Relaxed crystal structures

Cr4Sb2P3 (C2/m), relaxed in r2SCAN+rVV10:
{"group": "C2/m", "cell": {"a": 5.553, "b": 3.523, "c": 16.41, "beta": 97.93}, "sites": [["Cr", "4i", 0.2429, 0, 0.7369], ["Cr", "4i", 0.3132, 0, 0.9113], ["Sb", "4i", 0.1508, 0, 0.3902], ["P", "2a", 0, 0, 0], ["P", "4i", 0.3736, 0, 0.1801]]}

Cr4Sb2P3 (P21), relaxed in r2SCAN+rVV10:
{"group": "P2_1", "cell": {"a": 3.291, "b": 5.897, "c": 16.574, "beta": 95.51}, "sites": [["Cr", "2a", 0.1008, 0.0004, 0.241], ["Cr", "2a", 0.181, 0.0001, 0.4132], ["Cr", "2a", 0.2648, 0, 0.5868], ["Cr", "2a", 0.3516, 0.0008, 0.7592], ["Sb", "2a", 0.0792, 0.3296, 0.1138], ["Sb", "2a", 0.4518, 0.3318, 0.8862], ["P", "2a", 0.1909, 0.673, 0.3245], ["P", "2a", 0.2775, 0.327, 0.5], ["P", "2a", 0.3606, 0.6734, 0.6756]]}

CrP (Pnma), relaxed in r2SCAN+rVV10:
{"group": "Pnma", "cell": {"a": 5.336, "b": 3.461, "c": 5.943}, "sites": [["Cr", "4c", 0.0125, 0.25, 0.2056], ["P", "4c", 0.1966, 0.25, 0.5778]]}

Cr4Sb2P3 (Pmn21), relaxed in r2SCAN+rVV10:
{"group": "Pmn2_1", "cell": {"a": 3.487, "b": 29.553, "c": 5.946}, "sites": [["P", "2a", 0, 0.9905, 0.5776], ["P", "2a", 0, 0.0808, 0.9189], ["P", "2a", 0, 0.9004, 0.9188], ["P", "2a", 0, 0.1701, 0.576], ["P", "2a", 0, 0.8087, 0.578], ["P", "2a", 0, 0.2561, 0.9174], ["Cr", "2a", 0, 0.0471, 0.2919], ["Cr", "2a", 0, 0.9569, 0.2056], ["Cr", "2a", 0, 0.1373, 0.2047], ["Cr", "2a", 0, 0.8668, 0.2926], ["Cr", "2a", 0, 0.227, 0.2912], ["Cr", "2a", 0, 0.7776, 0.2038], ["Cr", "2a", 0, 0.3247, 0.109], ["Cr", "2a", 0, 0.5578, 0.1073], ["Sb", "2a", 0, 0.7035, 0.9279], ["Sb", "2a", 0, 0.6417, 0.3006], ["Sb", "2a", 0, 0.4096, 0.2882], ["Sb", "2a", 0, 0.473, 0.9292]]}

Cr4Sb2P3 (P21/m), relaxed in r2SCAN+rVV10:
{"group": "P2_1/m", "cell": {"a": 5.918, "b": 3.521, "c": 29.776, "beta": 94.02}, "sites": [["Cr", "2e", 0.2146, 0.25, 0], ["Cr", "2e", 0.3225, 0.25, 0.0922], ["Cr", "2e", 0.7557, 0.75, 0.0901], ["Cr", "2e", 0.282, 0.25, 0.1834], ["Cr", "2e", 0.8412, 0.75, 0.1812], ["Cr", "2e", 0.3802, 0.25, 0.2759], ["Cr", "2e", 0.8206, 0.75, 0.2722], ["Cr", "2e", 0.3422, 0.25, 0.3959], ["P", "2e", 0.5962, 0.25, 0.0388], ["P", "2e", 0.1099, 0.75, 0.0517], ["P", "2e", 0.9656, 0.25, 0.1297], ["P", "2e", 0.4632, 0.75, 0.1423], ["P", "2e", 0.6641, 0.25, 0.2227], ["P", "2e", 0.1714, 0.75, 0.2349], ["Sb", "2e", 0.0181, 0.25, 0.3299], ["Sb", "2e", 0.5569, 0.75, 0.3428], ["Sb", "2e", 0.0797, 0.75, 0.4401], ["Sb", "2e", 0.6467, 0.25, 0.4737]]}

Cr4Sb2P3 (Pmn21), relaxed in r2SCAN+rVV10:
{"group": "Pmn2_1", "cell": {"a": 3.467, "b": 59.369, "c": 5.955}, "sites": [["P", "2a", 0, 0.9952, 0.5773], ["P", "2a", 0, 0.0401, 0.9214], ["P", "2a", 0, 0.085, 0.5773], ["P", "2a", 0, 0.1299, 0.9213], ["P", "2a", 0, 0.1748, 0.5778], ["P", "2a", 0, 0.2193, 0.9225], ["P", "2a", 0, 0.2622, 0.5793], ["P", "2a", 0, 0.9503, 0.9215], ["P", "2a", 0, 0.9054, 0.5773], ["P", "2a", 0, 0.8605, 0.9212], ["P", "2a", 0, 0.8157, 0.578], ["P", "2a", 0, 0.77, 0.9204], ["Cr", "2a", 0, 0.0236, 0.2933], ["Cr", "2a", 0, 0.0684, 0.2054], ["Cr", "2a", 0, 0.1133, 0.2932], ["Cr", "2a", 0, 0.1582, 0.2052], ["Cr", "2a", 0, 0.2031, 0.2935], ["Cr", "2a", 0, 0.2477, 0.2061], ["Cr", "2a", 0, 0.9787, 0.2055], ["Cr", "2a", 0, 0.9338, 0.2932], ["Cr", "2a", 0, 0.8888, 0.2054], ["Cr", "2a", 0, 0.8439, 0.2928], ["Cr", "2a", 0, 0.799, 0.2049], ["Cr", "2a", 0, 0.7546, 0.294], ["Cr", "2a", 0, 0.2964, 0.3888], ["Cr", "2a", 0, 0.645, 0.3899], ["Cr", "2a", 0, 0.4128, 0.3907], ["Cr", "2a", 0, 0.529, 0.3907], ["Sb", "2a", 0, 0.7176, 0.5691], ["Sb", "2a", 0, 0.6868, 0.1976], ["Sb", "2a", 0, 0.3388, 0.2101], ["Sb", "2a", 0, 0.3704, 0.5674], ["Sb", "2a", 0, 0.6029, 0.5687], ["Sb", "2a", 0, 0.5713, 0.2121], ["Sb", "2a", 0, 0.4552, 0.2126], ["Sb", "2a", 0, 0.4868, 0.5688]]}

Cr4Sb2P3 (C2/m), relaxed in r2SCAN+rVV10:
{"group": "C2/m", "cell": {"a": 13.066, "b": 3.474, "c": 13.879, "beta": 95.82}, "sites": [["Cr", "4i", 0.6159, 0, 0.7962], ["Cr", "4i", 0.1979, 0, 0.6397], ["Cr", "4i", 0.7964, 0, 0.9124], ["Cr", "4i", 0.4123, 0, 0.6988], ["Sb", "4i", 0.5462, 0, 0.0988], ["Sb", "4i", 0.3517, 0, 0.5069], ["P", "4i", 0.1718, 0, 0.9137], ["P", "4i", 0.7844, 0, 0.7345], ["P", "4i", 0.9617, 0, 0.3068]]}

Cr4Sb2P3 (Pm), relaxed in r2SCAN+rVV10:
{"group": "Pm", "cell": {"a": 5.995, "b": 3.534, "c": 28.999, "beta": 86.2}, "sites": [["Cr", "1a", 0.205, 0, 0.0024], ["Cr", "1a", 0.2558, 0, 0.0943], ["Cr", "1b", 0.6773, 0.5, 0.09], ["Cr", "1a", 0.1491, 0, 0.1867], ["Cr", "1b", 0.728, 0.5, 0.182], ["Cr", "1a", 0.2048, 0, 0.2786], ["Cr", "1b", 0.6134, 0.5, 0.2735], ["Cr", "1b", 0.7868, 0.5, 0.9981], ["Cr", "1b", 0.7359, 0.5, 0.9063], ["Cr", "1a", 0.3145, 0, 0.9105], ["Cr", "1b", 0.8426, 0.5, 0.814], ["Cr", "1a", 0.2641, 0, 0.8185], ["Cr", "1b", 0.7908, 0.5, 0.7224], ["Cr", "1a", 0.3786, 0, 0.7264], ["Cr", "1b", 0.3537, 0.5, 0.4404], ["Cr", "1a", 0.8154, 0, 0.5596], ["P", "1a", 0.5647, 0, 0.0372], ["P", "1b", 0.0586, 0.5, 0.0551], ["P", "1a", 0.8739, 0, 0.1296], ["P", "1b", 0.3683, 0.5, 0.1468], ["P", "1a", 0.5113, 0, 0.2225], ["P", "1b", 0.9995, 0.5, 0.2398], ["P", "1b", 0.4271, 0.5, 0.9633], ["P", "1a", 0.9332, 0, 0.9454], ["P", "1b", 0.1178, 0.5, 0.871], ["P", "1a", 0.6234, 0, 0.8538], ["P", "1b", 0.4807, 0.5, 0.7777], ["P", "1a", -0.0079, 0, 0.761], ["Sb", "1a", 0.8139, 0, 0.3262], ["Sb", "1b", 0.301, 0.5, 0.3461], ["Sb", "1b", 0.1808, 0.5, 0.6743], ["Sb", "1a", 0.693, 0, 0.6547], ["Sb", "1a", 0.6776, 0, 0.4198], ["Sb", "1a", 0.0457, 0, 0.4744], ["Sb", "1b", 0.5305, 0.5, 0.5254], ["Sb", "1b", 0.1279, 0.5, 0.5799]]}

Cr4Sb2P3 (Pm), relaxed in r2SCAN+rVV10:
{"group": "Pm", "cell": {"a": 5.972, "b": 3.495, "c": 58.749, "beta": 88.12}, "sites": [["Cr", "1a", 0.29, 0, 0.0011], ["Cr", "1b", 0.7008, 0.5, 0.9991], ["Cr", "1a", 0.1886, 0, 0.0467], ["Cr", "1b", 0.7694, 0.5, 0.0444], ["Cr", "1a", 0.257, 0, 0.0921], ["Cr", "1b", 0.6741, 0.5, 0.09], ["Cr", "1a", 0.1585, 0, 0.1375], ["Cr", "1b", 0.744, 0.5, 0.1353], ["Cr", "1a", 0.2288, 0, 0.1828], ["Cr", "1b", 0.6442, 0.5, 0.1806], ["Cr", "1a", 0.1289, 0, 0.2282], ["Cr", "1b", 0.7151, 0.5, 0.2259], ["Cr", "1a", 0.1997, 0, 0.2735], ["Cr", "1b", 0.615, 0.5, 0.2713], ["Cr", "1a", 0.0996, 0, 0.3188], ["Cr", "1b", 0.6858, 0.5, 0.3166], ["Cr", "1a", 0.1706, 0, 0.3641], ["Cr", "1b", 0.5859, 0.5, 0.3619], ["Cr", "1a", 0.0707, 0, 0.4094], ["Cr", "1b", 0.6562, 0.5, 0.4072], ["Cr", "1a", 0.1406, 0, 0.4548], ["Cr", "1b", 0.5578, 0.5, 0.4526], ["Cr", "1a", 0.0453, 0, 0.5004], ["Cr", "1b", 0.6265, 0.5, 0.4981], ["Cr", "1a", 0.1175, 0, 0.5458], ["Cr", "1b", 0.5246, 0.5, 0.5434], ["Cr", "1b", 0.2936, 0.5, 0.6258], ["Cr", "1a", 0.7795, 0, 0.6845], ["Cr", "1b", 0.2618, 0.5, 0.743], ["Cr", "1a", 0.743, 0, 0.8014], ["Cr", "1b", 0.2228, 0.5, 0.8599], ["Cr", "1a", 0.6993, 0, 0.9187], ["P", "1a", 0.91, 0, 0.0181], ["P", "1b", 0.4007, 0.5, 0.0265], ["P", "1a", 0.554, 0, 0.0639], ["P", "1b", 0.0511, 0.5, 0.0727], ["P", "1a", 0.8809, 0, 0.1092], ["P", "1b", 0.3775, 0.5, 0.1184], ["P", "1a", 0.5241, 0, 0.1544], ["P", "1b", 0.0211, 0.5, 0.1638], ["P", "1a", 0.852, 0, 0.1997], ["P", "1b", 0.349, 0.5, 0.2091], ["P", "1a", 0.4948, 0, 0.245], ["P", "1b", 0.9918, 0.5, 0.2544], ["P", "1a", 0.8229, 0, 0.2903], ["P", "1b", 0.3199, 0.5, 0.2998], ["P", "1a", 0.4657, 0, 0.3356], ["P", "1b", 0.9626, 0.5, 0.3451], ["P", "1a", 0.7936, 0, 0.381], ["P", "1b", 0.2906, 0.5, 0.3903], ["P", "1a", 0.4372, 0, 0.4264], ["P", "1b", 0.9339, 0.5, 0.4356], ["P", "1a", 0.7637, 0, 0.4721], ["P", "1b", 0.2607, 0.5, 0.4808], ["P", "1a", 0.414, 0, 0.518], ["P", "1b", 0.9046, 0.5, 0.5267], ["Sb", "1a", 0.7349, 0, 0.5697], ["Sb", "1b", 0.2243, 0.5, 0.5793], ["Sb", "1a", 0.6177, 0, 0.616], ["Sb", "1a", 0.9937, 0, 0.643], ["Sb", "1b", 0.4628, 0.5, 0.6688], ["Sb", "1b", 0.0927, 0.5, 0.7005], ["Sb", "1a", 0.5875, 0, 0.7272], ["Sb", "1a", 0.9366, 0, 0.7588], ["Sb", "1b", 0.4279, 0.5, 0.7856], ["Sb", "1b", 0.0584, 0.5, 0.8173], ["Sb", "1a", 0.5465, 0, 0.8439], ["Sb", "1a", 0.8962, 0, 0.8757], ["Sb", "1b", 0.4117, 0.5, 0.9013], ["Sb", "1b", 0.019, 0.5, 0.9283], ["Sb", "1a", 0.5917, 0, 0.9656], ["Sb", "1b", 0.0825, 0.5, 0.975]]}

Cr4Sb2P3 (P-1), relaxed in r2SCAN+rVV10:
{"group": "P-1", "cell": {"a": 5.599, "b": 6.62, "c": 17.334, "alpha": 100.07, "beta": 90.04, "gamma": 90.01}, "sites": [["Cr", "2i", 0.0001, 0.25, 0.0004], ["Cr", "2i", 0.004, 0.1003, 0.1757], ["Cr", "2i", 0.004, 0.6037, 0.1758], ["Cr", "2i", 0.2649, 0.3264, 0.662], ["Cr", "2i", 0.2654, 0.8209, 0.6619], ["Cr", "2i", 0.4988, 0.103, 0.1781], ["Cr", "2i", 0.4989, 0.6032, 0.1782], ["Cr", "2i", 0.4995, 0.2504, 0.0005], ["Sb", "2i", 0.2408, 0.1362, 0.3225], ["Sb", "2i", 0.241, 0.7025, 0.3227], ["Sb", "2i", 0.2514, 0.5142, 0.532], ["Sb", "2i", 0.2516, 0.0147, 0.533], ["P", "2i", 0.2419, 0.6195, 0.7615], ["P", "2i", 0.2453, 0.1191, 0.7614], ["P", "2i", 0.2513, 0.4712, 0.9374], ["P", "2i", 0.2512, 0.9715, 0.9373], ["P", "2i", 0.2523, 0.3254, 0.1176], ["P", "2i", 0.2536, 0.8246, 0.116]]}
